Monoclinic Sr2ZrIrO6 from first principles

Sr2ZrIrO6 was modelled from Sr2HfIrO6 (C2/m; itself a constructed crystal) by replacing Hf by Zr.

Method
The geometry is from r2SCAN (500 eV cutoff) under symmetry constraints. Values from PBEsol and the machine-learned potential MACE-MPA-0 follow a separate relaxation.

Computing times, on virtual CPUs of a shared AMD EPYC server
Method | k-points | One run
r2SCAN | 7×7×7 | 2.8 min on 1 CPU
PBEsol | 7×7×7 | 1.8 min on 1 CPU
r2SCAN+D3(BJ) | 7×7×7 | 85 s on 1 CPU
HSE06 | 7×7×7 | 85 s on 12 CPUs
MACE-MPA-0 | n/a | under 1 s on 1 CPU
One run is the wall time to compute the 10-atom cell from scratch, at fixed geometry with those k-points, plus any analysis of its bands, orbitals and charges, which differs between methods.

r2SCAN tends to overstate a metal's moments. r2SCAN often misses the gap of magnetic compounds like this one. The density of states is a broadened average over interpolated bands, and can be 20% or more from the value at the Fermi level itself. The spins were started parallel, and another order may lie lower.

Properties
Property | Method and value
Formation energy (eV/atom) | r2SCAN gives −2.725, PBEsol gives −2.561, MACE-MPA-0 gives −2.593
Spin moment per atom (μB) | r2SCAN gives 0.10, PBEsol gives 0.06
Volume per atom (Å³) | r2SCAN gives 13.06, PBEsol gives 12.85, MACE-MPA-0 gives 13.50
Bulk modulus (GPa) | r2SCAN gives 179, PBEsol gives 179, MACE-MPA-0 gives 152
Density of states at E_F (states/eV per atom) | r2SCAN gives 0.34, PBEsol gives 0.50

It has no band gap in r2SCAN, and the states at the Fermi level are mainly Ir d and O p.

Stability
At 0 K, PBEsol finds no imaginary vibration at the zone centre, though MACE-MPA-0 finds it unstable, with imaginary vibration in a supercell of 80 atoms (down to 50i cm⁻¹).

Structure
data_Sr2ZrIrO6
_symmetry_space_group_name_H-M 'C2/m'
_symmetry_Int_Tables_number 12
_cell_length_a 9.844
_cell_length_b 5.677
_cell_length_c 5.738
_cell_angle_alpha 90
_cell_angle_beta 125.48
_cell_angle_gamma 90
loop_
_atom_site_label
_atom_site_fract_x
_atom_site_fract_y
_atom_site_fract_z
O1 0.255 0 0.1979
O2 0.0302 0.2545 0.2845
Sr1 0.2485 0 0.7445
Zr1 0 0 0
Ir1 0 0.5 0.5